Relaxed structures: I4/mcm Mo5Si3(100) on Fm-3m TaC(100)

2 cells of Mo5Si3(100) on 9 of TaC(100), with [001] along [011]; the film is strained by −1.9% and −3.4% in the plane and +2.0% along its normal. The learned potential PET-MAD placed the film on the substrate, for up to three pairs of terminations. DFT then relaxed up to 6 Å on each side of the interface, with the rest of the substrate held and the rest of the film rigid, and the same atoms of each slab alone.

The interface (54 C, 60 Mo, 36 Si and 54 Ta atoms), relaxed in r2SCAN+rVV10:
204
Lattice="9.4512 0 0 0 9.4512 0 0 0 40.32" pbc="T T F"
C 0.004 0.003 6.747
C 3.154 0.003 6.747
C 6.304 0.003 6.747
C 0.004 3.153 6.747
C 3.154 3.153 6.747
C 6.304 3.153 6.747
C 0.004 6.303 6.747
C 3.154 6.303 6.747
C 6.304 6.303 6.747
Ta 1.579 1.579 6.969
Ta 4.73 1.579 6.969
Ta 7.88 1.579 6.969
Ta 1.579 4.73 6.969
Ta 4.73 4.73 6.969
Ta 7.88 4.73 6.969
Ta 1.579 7.88 6.969
Ta 4.73 7.88 6.969
Ta 7.88 7.88 6.969
C 1.576 1.576 9.027
C 4.726 1.576 9.027
C 7.877 1.576 9.027
C 1.576 4.726 9.027
C 4.726 4.726 9.027
C 7.877 4.726 9.027
C 1.576 7.876 9.027
C 4.726 7.876 9.027
C 7.877 7.876 9.027
Ta 0 0 9.106
Ta 3.151 0 9.106
Ta 6.301 0 9.106
Ta 0 3.15 9.106
Ta 3.151 3.15 9.106
Ta 6.301 3.15 9.106
Ta 0 6.301 9.106
Ta 3.151 6.301 9.106
Ta 6.301 6.301 9.106
C 0 0 11.278
C 3.15 0 11.278
C 6.301 0 11.278
Ta 1.575 1.575 11.278
Ta 4.726 1.575 11.278
Ta 7.876 1.575 11.278
C 0 3.15 11.278
C 3.15 3.15 11.278
C 6.301 3.15 11.278
Ta 1.575 4.726 11.278
Ta 4.726 4.726 11.278
Ta 7.876 4.726 11.278
C 0 6.301 11.278
C 3.15 6.301 11.278
C 6.301 6.301 11.278
Ta 1.575 7.876 11.278
Ta 4.726 7.876 11.278
Ta 7.876 7.876 11.278
C 1.576 1.57 13.492
C 4.725 1.57 13.492
C 7.875 1.581 13.503
Ta 0.015 3.158 13.515
Ta 3.151 3.157 13.501
Ta 6.285 3.159 13.514
C 1.571 4.728 13.481
C 4.729 4.728 13.481
C 7.876 4.729 13.497
Ta 0.01 6.31 13.509
Ta 3.151 6.275 13.495
Ta 6.291 6.309 13.509
C 1.58 7.875 13.498
C 4.72 7.875 13.498
C 7.876 7.874 13.475
Ta -0.001 9.447 13.499
Ta 3.15 9.443 13.497
Ta 6.302 9.446 13.499
C 3.15 3.137 15.638
C 3.15 0 15.732
Ta 1.549 1.552 15.708
Ta 4.751 1.552 15.708
Ta 7.876 1.603 15.664
C 0.011 3.158 15.733
C 6.29 3.158 15.733
Ta 1.589 4.732 15.681
Ta 4.712 4.732 15.681
C 6.309 6.298 15.722
C 9.443 6.297 15.722
Ta 7.876 7.891 15.667
C 0.004 9.448 15.684
C 6.296 9.448 15.684
Ta 7.876 4.699 15.751
C 3.15 6.311 15.78
Ta 1.568 7.876 15.752
Ta 4.732 7.875 15.752
Ta 3.15 3.055 17.724
Ta 6.388 0.077 17.825
Ta 9.364 0.076 17.825
Ta 0.108 3.19 17.881
Ta 6.192 3.19 17.881
C 7.876 4.683 17.914
Ta 6.333 6.308 17.865
Ta 9.418 6.308 17.865
C 7.876 7.884 17.913
Ta 3.15 9.415 17.901
C 1.594 1.561 17.993
C 4.706 1.561 17.993
C 1.631 4.72 18.025
C 4.669 4.72 18.025
Ta 3.15 6.314 18.007
C 1.509 7.919 17.953
C 4.792 7.919 17.953
C 7.876 1.595 18.52
Mo 7.876 4.278 19.926
Mo 3.151 4.282 19.971
Mo 0.963 8.245 19.957
Mo 5.338 8.245 19.957
Mo 1.947 1.564 20.138
Mo 4.355 1.564 20.137
Mo 6.713 1.514 20.513
Mo 9.04 1.515 20.513
Si 6.686 6.303 20.628
Si 9.067 6.303 20.628
Si 1.976 6.22 20.723
Si 4.326 6.221 20.723
Mo 0.779 4.065 21.399
Mo 5.523 4.065 21.399
Mo 7.876 8.446 21.386
Mo 3.151 8.452 21.424
Si 3.151 3.005 22.122
Si 0.833 0.043 22.191
Si 5.468 0.043 22.191
Si 7.877 3.086 22.228
Mo 7.877 5.504 22.806
Mo 0.785 7.041 22.842
Mo 5.517 7.041 22.842
Mo 3.151 5.49 22.879
Mo 3.151 0.803 23.307
Mo 7.876 0.808 23.284
Mo 0.806 2.287 23.298
Mo 5.496 2.287 23.299
Si 0.775 4.695 23.885
Si 5.527 4.695 23.885
Si 3.151 7.848 23.902
Si 7.876 7.847 23.875
Mo 3.151 3.644 24.705
Mo 7.877 3.662 24.734
Mo 0.782 8.888 24.725
Mo 5.519 8.888 24.725
Si 1.97 1.546 25.525
Si 4.332 1.546 25.526
Si 6.695 1.546 25.525
Si 9.058 1.546 25.526
Mo 1.97 6.27 25.526
Mo 4.332 6.271 25.526
Mo 6.695 6.27 25.526
Mo 9.058 6.271 25.526
Mo 0.789 3.668 26.295
Mo 5.515 3.668 26.295
Mo 3.15 8.875 26.292
Mo 7.875 8.875 26.292
Si 3.153 4.659 27.164
Si 7.879 4.659 27.164
Si 0.786 7.883 27.165
Si 5.512 7.883 27.165
Mo 0.787 0.836 27.727
Mo 5.512 0.836 27.727
Mo 3.154 2.254 27.731
Mo 7.879 2.254 27.731
Mo 0.791 5.562 28.234
Mo 5.517 5.562 28.234
Mo 3.148 6.98 28.233
Mo 7.874 6.98 28.233
Si 0.79 3.145 28.772
Si 5.516 3.145 28.772
Si 3.149 9.398 28.772
Si 7.875 9.398 28.772
Mo 3.153 4.139 29.666
Mo 7.879 4.139 29.666
Mo 0.789 8.405 29.669
Mo 5.514 8.405 29.669
Mo 1.97 1.546 30.423
Mo 4.334 1.546 30.422
Mo 6.695 1.546 30.423
Mo 9.059 1.546 30.422
Si 1.969 6.274 30.403
Si 4.332 6.273 30.402
Si 6.695 6.274 30.403
Si 9.057 6.273 30.402
Mo 0.791 4.151 31.157
Mo 5.516 4.151 31.157
Mo 3.153 8.395 31.156
Mo 7.879 8.395 31.156
Si 3.155 3.132 32.128
Si 7.881 3.132 32.128
Si 0.791 9.413 32.133
Si 5.517 9.413 32.133
Mo 3.152 5.563 32.54
Mo 7.878 5.563 32.54
Mo 0.788 6.98 32.544
Mo 5.514 6.98 32.544
Mo 3.151 0.771 32.971
Mo 7.877 0.771 32.971
Mo 0.793 2.323 32.972
Mo 5.518 2.323 32.972
Si 0.786 4.727 33.669
Si 5.512 4.727 33.669
Si 3.153 7.815 33.664
Si 7.879 7.815 33.664

The strained slab of I4/mcm Mo5Si3(100) alone (60 Mo and 36 Si atoms), relaxed in r2SCAN+rVV10:
96
Lattice="9.4512 0 0 0 9.4512 0 0 0 26.88" pbc="T T F"
Mo 3.15 4.097 6.663
Mo 7.875 4.097 6.662
Mo 0.787 8.485 6.663
Mo 5.512 8.485 6.663
Si 1.969 6.291 6.891
Si 4.331 6.29 6.891
Si 6.694 6.291 6.892
Si 9.056 6.29 6.891
Mo 1.969 1.564 7.264
Mo 4.332 1.566 7.264
Mo 6.695 1.564 7.264
Mo 9.058 1.566 7.264
Mo 0.788 4.134 7.874
Mo 5.513 4.134 7.874
Mo 3.15 8.447 7.874
Mo 7.876 8.448 7.874
Si 0.786 0.003 8.902
Si 5.512 0.003 8.902
Si 3.149 3.128 8.902
Si 7.875 3.128 8.902
Mo 3.15 5.615 9.239
Mo 7.875 5.615 9.239
Mo 0.787 6.967 9.239
Mo 5.512 6.967 9.239
Mo 3.15 0.801 9.893
Mo 7.875 0.801 9.892
Mo 0.787 2.33 9.892
Mo 5.513 2.33 9.892
Si 0.787 4.72 10.404
Si 5.513 4.72 10.404
Si 3.149 7.862 10.404
Si 7.875 7.862 10.404
Mo 3.151 3.712 11.289
Mo 7.876 3.712 11.289
Mo 0.787 8.871 11.289
Mo 5.512 8.871 11.289
Si 1.968 1.566 12.061
Si 4.331 1.566 12.062
Si 6.694 1.566 12.061
Si 9.057 1.566 12.062
Mo 1.968 6.291 12.062
Mo 4.331 6.291 12.062
Mo 6.694 6.291 12.062
Mo 9.057 6.291 12.062
Mo 0.788 3.688 12.831
Mo 5.514 3.688 12.831
Mo 3.148 8.895 12.828
Mo 7.874 8.895 12.828
Si 3.152 4.679 13.7
Si 7.877 4.679 13.7
Si 0.785 7.904 13.701
Si 5.511 7.904 13.701
Mo 0.785 0.857 14.262
Mo 5.511 0.857 14.262
Mo 3.152 2.274 14.266
Mo 7.878 2.274 14.266
Mo 0.79 5.582 14.77
Mo 5.515 5.582 14.77
Mo 3.147 7.001 14.768
Mo 7.873 7.001 14.768
Si 0.789 3.165 15.308
Si 5.514 3.165 15.308
Si 3.148 9.418 15.308
Si 7.874 9.418 15.308
Mo 3.152 4.16 16.201
Mo 7.877 4.16 16.201
Mo 0.787 8.425 16.204
Mo 5.513 8.425 16.204
Si 1.968 6.295 16.939
Si 4.331 6.293 16.938
Si 6.694 6.295 16.939
Si 9.056 6.293 16.938
Mo 1.969 1.567 16.958
Mo 4.332 1.566 16.958
Mo 6.694 1.567 16.958
Mo 9.058 1.566 16.958
Mo 0.79 4.171 17.693
Mo 5.515 4.171 17.693
Mo 3.152 8.416 17.691
Mo 7.878 8.416 17.691
Si 3.154 3.152 18.664
Si 7.88 3.152 18.664
Si 0.79 9.433 18.669
Si 5.515 9.433 18.669
Mo 3.151 5.584 19.076
Mo 7.877 5.584 19.076
Mo 0.787 7 19.08
Mo 5.513 7 19.08
Mo 3.15 0.791 19.507
Mo 7.875 0.791 19.507
Mo 0.792 2.344 19.508
Mo 5.517 2.344 19.508
Si 0.785 4.747 20.205
Si 5.511 4.747 20.205
Si 3.152 7.836 20.2
Si 7.878 7.836 20.2

The interface (54 C, 60 Mo, 36 Si and 54 Ta atoms), relaxed in r2SCAN+rVV10:
204
Lattice="9.4512 0 0 0 9.4512 0 0 0 40.32" pbc="T T F"
C 0.004 0.003 6.957
C 3.154 0.003 6.957
C 6.304 0.003 6.957
C 0.004 3.153 6.957
C 3.154 3.153 6.957
C 6.304 3.153 6.957
C 0.004 6.303 6.957
C 3.154 6.303 6.957
C 6.304 6.303 6.957
Ta 1.579 1.579 7.179
Ta 4.73 1.579 7.179
Ta 7.88 1.579 7.179
Ta 1.579 4.73 7.179
Ta 4.73 4.73 7.179
Ta 7.88 4.73 7.179
Ta 1.579 7.88 7.179
Ta 4.73 7.88 7.179
Ta 7.88 7.88 7.179
C 1.576 1.576 9.238
C 4.726 1.576 9.238
C 7.877 1.576 9.238
C 1.576 4.726 9.238
C 4.726 4.726 9.238
C 7.877 4.726 9.238
C 1.576 7.876 9.238
C 4.726 7.876 9.238
C 7.877 7.876 9.238
Ta 0 0 9.316
Ta 3.151 0 9.316
Ta 6.301 0 9.316
Ta 0 3.15 9.316
Ta 3.151 3.15 9.316
Ta 6.301 3.15 9.316
Ta 0 6.301 9.316
Ta 3.151 6.301 9.316
Ta 6.301 6.301 9.316
C 0 0 11.488
C 3.15 0 11.488
C 6.301 0 11.488
Ta 1.575 1.575 11.488
Ta 4.726 1.575 11.488
Ta 7.876 1.575 11.488
C 0 3.15 11.488
C 3.15 3.15 11.488
C 6.301 3.15 11.488
Ta 1.575 4.726 11.488
Ta 4.726 4.726 11.488
Ta 7.876 4.726 11.488
C 0 6.301 11.488
C 3.15 6.301 11.488
C 6.301 6.301 11.488
Ta 1.575 7.876 11.488
Ta 4.726 7.876 11.488
Ta 7.876 7.876 11.488
Ta 6.304 0.008 13.721
Ta 9.443 0.001 13.728
C 1.57 1.573 13.719
C 4.723 1.575 13.714
C 7.877 1.581 13.714
Ta 6.301 3.141 13.732
Ta 3.147 3.15 13.717
Ta 9.445 3.156 13.741
C 1.573 4.723 13.694
C 4.73 4.727 13.689
C 7.874 4.724 13.681
Ta 0.006 6.304 13.715
Ta 3.142 6.298 13.726
Ta 6.313 6.306 13.699
C 1.577 7.88 13.695
C 4.728 7.876 13.686
C 7.874 7.874 13.705
Ta 3.151 9.448 13.746
C 0.014 0.017 15.936
C 6.285 0.011 15.937
Ta 4.716 1.591 15.939
C 3.143 3.138 15.855
C 6.315 3.143 15.948
Ta 1.615 4.729 15.907
Ta 4.706 4.717 15.883
Ta 7.868 4.732 15.888
C 0.003 6.273 15.908
C 3.154 6.329 15.915
C 6.294 6.291 15.895
Ta 1.534 7.87 15.915
Ta 4.754 7.886 15.896
Ta 7.886 7.878 15.936
Ta 7.87 1.545 15.952
Ta 1.585 1.568 15.95
C 9.441 3.142 15.966
C 3.152 9.441 15.979
Ta 3.16 3.206 17.967
Ta 0 6.237 18.037
Ta 3.137 0.043 18.099
Ta 6.339 0.021 18.081
Ta 0.031 3.112 18.088
Ta 6.218 3.167 18.085
C 7.877 4.704 18.067
Ta 6.286 6.244 18.051
Ta 3.215 6.277 18.052
C 1.567 7.844 18.123
C 4.725 7.868 18.059
Ta 9.407 9.439 18.07
C 1.578 4.731 18.246
C 4.732 4.724 18.246
C 7.864 7.864 18.216
C 7.863 1.609 18.254
C 1.587 1.57 18.534
C 4.677 1.584 18.464
Si 5.008 7.801 19.934
Si 7.772 4.818 19.987
Si 1.115 7.793 19.978
Si 2.535 4.619 20.062
Mo 7.77 7.432 20.25
Mo 3.03 2.086 20.438
Mo 7.759 2.14 20.399
Mo 0.714 0.793 20.624
Mo 5.321 0.783 20.563
Mo 5.47 5.492 20.837
Mo 0.454 5.591 21.066
Mo 3.049 6.797 21.156
Si 0.619 3.137 21.5
Si 5.372 3.096 21.513
Si 3.022 9.221 21.477
Si 7.733 9.396 21.61
Mo 3.006 4.03 22.432
Mo 7.71 4.018 22.412
Mo 5.423 8.259 22.437
Mo 0.593 8.28 22.464
Si 6.555 6.143 23.087
Mo 1.828 1.439 23.172
Mo 4.179 1.426 23.186
Mo 6.539 1.477 23.22
Mo 8.917 1.483 23.224
Si 4.211 6.133 23.21
Si 1.805 6.154 23.23
Si 8.874 6.161 23.192
Mo 7.725 8.276 23.95
Mo 0.627 4.029 23.974
Mo 5.368 4.028 23.97
Mo 3.009 8.297 23.969
Si 3.001 3.033 24.832
Si 0.647 9.299 24.833
Si 5.366 9.289 24.827
Si 7.726 3.057 24.86
Mo 2.999 5.452 25.401
Mo 7.724 5.452 25.401
Mo 0.64 6.87 25.405
Mo 5.365 6.87 25.405
Mo 3.003 0.727 25.909
Mo 7.729 0.727 25.909
Mo 0.635 2.145 25.907
Mo 5.361 2.145 25.907
Si 0.635 4.55 26.472
Si 5.361 4.55 26.472
Si 3.001 7.772 26.472
Si 7.727 7.772 26.472
Mo 3 3.557 27.345
Mo 7.726 3.557 27.345
Mo 0.638 8.767 27.341
Mo 5.364 8.767 27.341
Si 1.819 1.437 28.111
Si 4.182 1.437 28.112
Si 6.544 1.437 28.111
Si 8.907 1.437 28.112
Mo 1.819 6.161 28.112
Mo 4.182 6.162 28.112
Mo 6.545 6.161 28.112
Mo 8.907 6.162 28.112
Mo 0.638 3.569 28.84
Mo 5.364 3.569 28.84
Mo 3 8.755 28.838
Mo 7.726 8.755 28.838
Si 3.003 4.571 29.777
Si 7.728 4.571 29.777
Si 0.638 7.753 29.777
Si 5.364 7.753 29.777
Mo 0.638 0.707 30.268
Mo 5.364 0.707 30.268
Mo 3.003 2.167 30.269
Mo 7.728 2.167 30.269
Mo 0.643 5.502 30.896
Mo 5.368 5.502 30.896
Mo 3.004 6.821 30.897
Mo 7.73 6.821 30.897
Si 0.639 3.039 31.242
Si 5.365 3.039 31.242
Si 3.001 9.285 31.242
Si 7.726 9.285 31.242
Mo 3.005 4.035 32.295
Mo 7.73 4.035 32.295
Mo 0.638 8.284 32.294
Mo 5.364 8.284 32.294
Mo 1.819 1.429 32.838
Mo 4.182 1.442 32.835
Mo 6.544 1.429 32.838
Mo 8.907 1.442 32.835
Si 1.823 6.166 33.238
Si 4.185 6.152 33.238
Si 6.548 6.166 33.238
Si 8.911 6.152 33.238
Mo 0.655 3.939 33.497
Mo 5.381 3.939 33.497
Mo 3.02 8.38 33.496
Mo 7.746 8.38 33.496

The strained slab of I4/mcm Mo5Si3(100) alone (60 Mo and 36 Si atoms), relaxed in r2SCAN+rVV10:
96
Lattice="9.4512 0 0 0 9.4512 0 0 0 26.88" pbc="T T F"
Si 2.998 4.716 6.627
Si 7.724 4.716 6.627
Si 0.633 7.668 6.628
Si 5.357 7.668 6.628
Mo 0.633 0.609 7.34
Mo 5.358 0.609 7.34
Mo 2.995 2.323 7.34
Mo 7.72 2.324 7.34
Mo 0.634 5.433 7.779
Mo 5.36 5.433 7.779
Mo 2.996 6.95 7.778
Mo 7.722 6.95 7.779
Si 0.632 3.004 8.214
Si 5.358 3.004 8.214
Si 2.996 9.38 8.215
Si 7.721 9.38 8.214
Mo 2.995 4.072 9.127
Mo 7.721 4.072 9.127
Mo 0.633 8.312 9.128
Mo 5.359 8.312 9.128
Mo 1.814 1.466 9.942
Mo 4.177 1.466 9.941
Mo 6.539 1.466 9.942
Mo 8.902 1.466 9.941
Si 1.814 6.192 9.912
Si 4.177 6.192 9.913
Si 6.54 6.192 9.912
Si 8.903 6.192 9.913
Mo 0.632 4.077 10.67
Mo 5.357 4.077 10.67
Mo 2.996 8.307 10.67
Mo 7.722 8.307 10.671
Si 2.994 3.075 11.559
Si 7.72 3.075 11.559
Si 0.634 9.308 11.558
Si 5.359 9.308 11.558
Mo 2.993 5.482 12.111
Mo 7.719 5.482 12.111
Mo 0.635 6.9 12.115
Mo 5.36 6.9 12.115
Mo 2.998 0.757 12.618
Mo 7.723 0.757 12.618
Mo 0.63 2.175 12.617
Mo 5.355 2.175 12.617
Si 0.63 4.58 13.182
Si 5.356 4.58 13.182
Si 2.996 7.802 13.181
Si 7.722 7.802 13.181
Mo 2.995 3.587 14.055
Mo 7.72 3.587 14.055
Mo 0.633 8.797 14.051
Mo 5.358 8.797 14.051
Si 1.814 1.467 14.82
Si 4.176 1.466 14.821
Si 6.539 1.467 14.82
Si 8.902 1.466 14.821
Mo 1.814 6.191 14.821
Mo 4.176 6.191 14.821
Mo 6.539 6.191 14.821
Mo 8.902 6.191 14.821
Mo 0.633 3.599 15.549
Mo 5.358 3.599 15.549
Mo 2.995 8.785 15.547
Mo 7.721 8.785 15.547
Si 2.997 4.601 16.486
Si 7.723 4.601 16.486
Si 0.633 7.783 16.487
Si 5.359 7.783 16.487
Mo 0.633 0.737 16.978
Mo 5.359 0.737 16.978
Mo 2.998 2.197 16.979
Mo 7.723 2.197 16.979
Mo 0.637 5.532 17.605
Mo 5.363 5.532 17.605
Mo 2.999 6.851 17.607
Mo 7.724 6.851 17.607
Si 0.634 3.069 17.952
Si 5.36 3.069 17.952
Si 2.996 9.315 17.951
Si 7.721 9.315 17.951
Mo 2.999 4.064 19.004
Mo 7.725 4.064 19.004
Mo 0.633 8.314 19.004
Mo 5.359 8.314 19.004
Mo 1.814 1.459 19.547
Mo 4.177 1.472 19.544
Mo 6.539 1.459 19.547
Mo 8.902 1.472 19.544
Si 1.817 6.196 19.947
Si 4.18 6.182 19.948
Si 6.543 6.196 19.947
Si 8.905 6.182 19.948
Mo 0.65 3.969 20.207
Mo 5.376 3.969 20.207
Mo 3.015 8.41 20.206
Mo 7.74 8.41 20.206

The interface (54 C, 60 Mo, 36 Si and 54 Ta atoms), relaxed in r2SCAN+rVV10:
204
Lattice="9.4512 0 0 0 9.4512 0 0 0 40.96" pbc="T T F"
C 0.004 0.003 6.52
C 3.154 0.003 6.52
C 6.304 0.003 6.52
C 0.004 3.153 6.52
C 3.154 3.153 6.52
C 6.304 3.153 6.52
C 0.004 6.303 6.52
C 3.154 6.303 6.52
C 6.304 6.303 6.52
Ta 1.579 1.579 6.742
Ta 4.73 1.579 6.742
Ta 7.88 1.579 6.742
Ta 1.579 4.73 6.742
Ta 4.73 4.73 6.742
Ta 7.88 4.73 6.742
Ta 1.579 7.88 6.742
Ta 4.73 7.88 6.742
Ta 7.88 7.88 6.742
C 1.576 1.576 8.8
C 4.726 1.576 8.8
C 7.877 1.576 8.8
C 1.576 4.726 8.8
C 4.726 4.726 8.8
C 7.877 4.726 8.8
C 1.576 7.876 8.8
C 4.726 7.876 8.8
C 7.877 7.876 8.8
Ta 0 0 8.879
Ta 3.151 0 8.879
Ta 6.301 0 8.879
Ta 0 3.15 8.879
Ta 3.151 3.15 8.879
Ta 6.301 3.15 8.879
Ta 0 6.301 8.879
Ta 3.151 6.301 8.879
Ta 6.301 6.301 8.879
C 0 0 11.051
C 3.15 0 11.051
C 6.301 0 11.051
Ta 1.575 1.575 11.051
Ta 4.726 1.575 11.051
Ta 7.876 1.575 11.051
C 0 3.15 11.051
C 3.15 3.15 11.051
C 6.301 3.15 11.051
Ta 1.575 4.726 11.051
Ta 4.726 4.726 11.051
Ta 7.876 4.726 11.051
C 0 6.301 11.051
C 3.15 6.301 11.051
C 6.301 6.301 11.051
Ta 1.575 7.876 11.051
Ta 4.726 7.876 11.051
Ta 7.876 7.876 11.051
C 7.876 1.567 13.244
C 1.574 7.883 13.248
C 4.728 7.882 13.248
C 7.875 7.879 13.221
Ta 0 0.007 13.306
Ta 6.302 0.008 13.306
C 1.578 1.576 13.251
C 4.724 1.575 13.251
Ta 3.152 3.146 13.311
Ta 6.303 3.142 13.304
Ta 9.448 3.139 13.304
C 1.579 4.72 13.282
C 4.721 4.721 13.282
C 7.877 4.726 13.259
Ta 0.011 6.307 13.276
Ta 3.15 6.306 13.3
Ta 6.291 6.305 13.276
Ta 3.15 9.443 13.323
C 6.306 6.296 15.432
C 9.445 6.293 15.432
Ta 1.602 7.841 15.436
Ta 4.696 7.84 15.437
Ta 7.879 7.886 15.392
C 0.001 0.003 15.511
C 3.151 0.017 15.516
C 6.299 0.001 15.511
Ta 1.552 1.598 15.451
Ta 4.748 1.602 15.45
Ta 7.875 1.62 15.452
C 3.149 3.144 15.513
C 0.021 3.157 15.536
C 6.281 3.157 15.536
Ta 1.6 4.744 15.518
Ta 4.702 4.741 15.518
Ta 7.874 4.676 15.495
C 3.151 6.292 15.504
Ta 6.383 6.38 17.519
Ta 9.369 6.38 17.52
Ta 6.309 0 17.585
Ta 9.443 -0.001 17.586
Ta 3.15 2.989 17.643
Ta 3.15 6.438 17.649
Ta 3.15 9.449 17.572
Ta 0.002 3.071 17.675
Ta 6.299 3.072 17.675
C 7.876 4.707 17.7
C 7.876 7.905 17.68
C 1.573 1.545 17.789
C 4.727 1.545 17.789
C 7.876 1.562 17.801
C 1.538 7.878 17.842
C 4.762 7.877 17.84
C 1.616 4.776 17.958
C 4.684 4.776 17.959
Mo 3.15 4.672 19.76
Mo 7.875 4.793 19.769
Mo 0.95 6.15 19.905
Mo 5.349 6.151 19.905
Si 0.733 3.652 20.622
Si 5.566 3.652 20.621
Si 7.875 7.155 20.632
Si 3.15 7.161 20.764
Mo 3.15 2.889 21.575
Mo 7.875 2.885 21.618
Mo 0.789 8.002 21.682
Mo 5.51 8.002 21.682
Si 1.97 0.726 22.1
Si 4.33 0.726 22.099
Si 6.695 0.709 22.101
Si 9.056 0.709 22.101
Mo 6.691 5.428 22.345
Mo 9.059 5.428 22.345
Mo 1.966 5.385 22.367
Mo 4.333 5.385 22.367
Mo 0.778 2.805 23.071
Mo 5.521 2.805 23.071
Mo 3.15 8.069 23.114
Mo 7.875 8.05 23.092
Si 3.15 3.806 24.004
Si 7.875 3.841 23.994
Si 0.794 7.006 24
Si 5.505 7.006 24
Mo 3.15 1.384 24.449
Mo 0.782 0.002 24.455
Mo 5.517 0.002 24.455
Mo 7.875 1.4 24.452
Mo 0.779 4.67 25.029
Mo 5.521 4.67 25.029
Mo 3.15 6.163 25.016
Mo 7.875 6.192 25.021
Si 0.791 2.273 25.581
Si 5.509 2.273 25.581
Si 3.149 8.569 25.595
Si 7.875 8.582 25.59
Mo 3.15 3.305 26.454
Mo 7.876 3.305 26.454
Mo 0.787 7.546 26.458
Mo 5.512 7.546 26.458
Mo 1.968 0.699 27.224
Mo 4.331 0.698 27.224
Mo 6.694 0.699 27.224
Mo 9.057 0.698 27.224
Si 1.968 5.425 27.224
Si 4.331 5.425 27.224
Si 6.694 5.425 27.224
Si 9.056 5.425 27.224
Mo 0.785 3.303 27.99
Mo 5.511 3.303 27.99
Mo 3.151 7.547 27.993
Mo 7.876 7.547 27.993
Si 3.148 2.311 28.864
Si 7.873 2.311 28.864
Si 0.789 8.538 28.863
Si 5.514 8.538 28.863
Mo 3.15 4.699 29.405
Mo 7.876 4.699 29.405
Mo 0.789 6.151 29.406
Mo 5.515 6.151 29.406
Mo 3.153 0.033 29.974
Mo 7.878 0.033 29.974
Mo 0.786 1.365 29.97
Mo 5.511 1.365 29.97
Si 0.787 3.816 30.432
Si 5.513 3.816 30.432
Si 3.152 7.035 30.432
Si 7.877 7.035 30.432
Mo 3.149 2.812 31.369
Mo 7.875 2.812 31.369
Mo 0.788 8.043 31.369
Mo 5.514 8.043 31.369
Mo 1.97 5.425 32.087
Mo 4.333 5.427 32.087
Mo 6.696 5.425 32.087
Mo 9.058 5.427 32.087
Si 1.967 0.7 32.321
Si 4.331 0.702 32.324
Si 6.693 0.7 32.321
Si 9.057 0.702 32.324
Mo 0.79 2.879 32.799
Mo 5.516 2.879 32.799
Mo 3.153 7.974 32.8
Mo 7.879 7.974 32.8
Si 3.156 3.683 33.828
Si 7.881 3.683 33.828
Si 0.793 7.168 33.831
Si 5.518 7.168 33.831
Mo 0.789 4.756 34.492
Mo 5.514 4.756 34.492
Mo 3.152 6.09 34.49
Mo 7.877 6.09 34.49

The strained slab of I4/mcm Mo5Si3(100) alone (60 Mo and 36 Si atoms), relaxed in r2SCAN+rVV10:
96
Lattice="9.4512 0 0 0 9.4512 0 0 0 28" pbc="T T F"
Mo 3.146 4.642 6.732
Mo 7.872 4.642 6.732
Mo 0.784 6.099 6.733
Mo 5.509 6.099 6.733
Si 0.784 3.577 7.324
Si 5.509 3.577 7.324
Si 3.147 7.164 7.324
Si 7.872 7.164 7.324
Mo 3.147 2.831 8.422
Mo 7.872 2.831 8.422
Mo 0.784 7.91 8.422
Mo 5.509 7.91 8.422
Si 1.965 0.645 8.876
Si 4.328 0.645 8.876
Si 6.691 0.645 8.876
Si 9.053 0.645 8.876
Mo 1.965 5.371 9.103
Mo 4.328 5.37 9.103
Mo 6.691 5.371 9.103
Mo 9.054 5.37 9.103
Mo 0.784 2.752 9.836
Mo 5.51 2.752 9.836
Mo 3.147 7.989 9.837
Mo 7.872 7.989 9.837
Si 3.147 3.789 10.772
Si 7.872 3.789 10.772
Si 0.784 6.952 10.773
Si 5.509 6.952 10.773
Mo 3.147 1.349 11.231
Mo 7.872 1.35 11.231
Mo 0.784 9.391 11.231
Mo 5.509 9.391 11.231
Mo 0.784 4.625 11.802
Mo 5.51 4.625 11.801
Mo 3.147 6.116 11.802
Mo 7.872 6.116 11.802
Si 0.784 2.22 12.353
Si 5.509 2.22 12.353
Si 3.146 8.519 12.353
Si 7.872 8.519 12.353
Mo 3.147 3.25 13.229
Mo 7.872 3.25 13.229
Mo 0.784 7.491 13.232
Mo 5.509 7.491 13.232
Mo 1.965 0.644 13.999
Mo 4.328 0.643 13.999
Mo 6.691 0.644 13.999
Mo 9.053 0.643 13.999
Si 1.965 5.37 13.999
Si 4.328 5.37 13.998
Si 6.691 5.37 13.999
Si 9.053 5.37 13.998
Mo 0.782 3.248 14.765
Mo 5.508 3.248 14.765
Mo 3.148 7.492 14.768
Mo 7.873 7.492 14.768
Si 3.145 2.256 15.639
Si 7.87 2.256 15.639
Si 0.786 8.483 15.638
Si 5.511 8.483 15.638
Mo 3.147 4.644 16.179
Mo 7.873 4.644 16.179
Mo 0.786 6.096 16.181
Mo 5.512 6.096 16.181
Mo 0.783 1.31 16.745
Mo 5.508 1.31 16.745
Mo 3.15 9.43 16.748
Mo 7.875 9.43 16.748
Si 0.784 3.761 17.207
Si 5.51 3.761 17.207
Si 3.149 6.98 17.207
Si 7.874 6.98 17.207
Mo 3.146 2.757 18.144
Mo 7.872 2.757 18.144
Mo 0.785 7.988 18.144
Mo 5.511 7.988 18.144
Mo 1.967 5.37 18.861
Mo 4.33 5.372 18.862
Mo 6.693 5.37 18.861
Mo 9.055 5.372 18.862
Si 1.964 0.645 19.095
Si 4.328 0.647 19.098
Si 6.689 0.645 19.095
Si 9.054 0.647 19.098
Mo 0.787 2.824 19.574
Mo 5.513 2.824 19.574
Mo 3.15 7.92 19.575
Mo 7.876 7.92 19.575
Si 3.153 3.628 20.603
Si 7.878 3.628 20.603
Si 0.79 7.113 20.606
Si 5.515 7.113 20.606
Mo 0.786 4.701 21.267
Mo 5.511 4.701 21.267
Mo 3.149 6.035 21.265
Mo 7.874 6.035 21.265
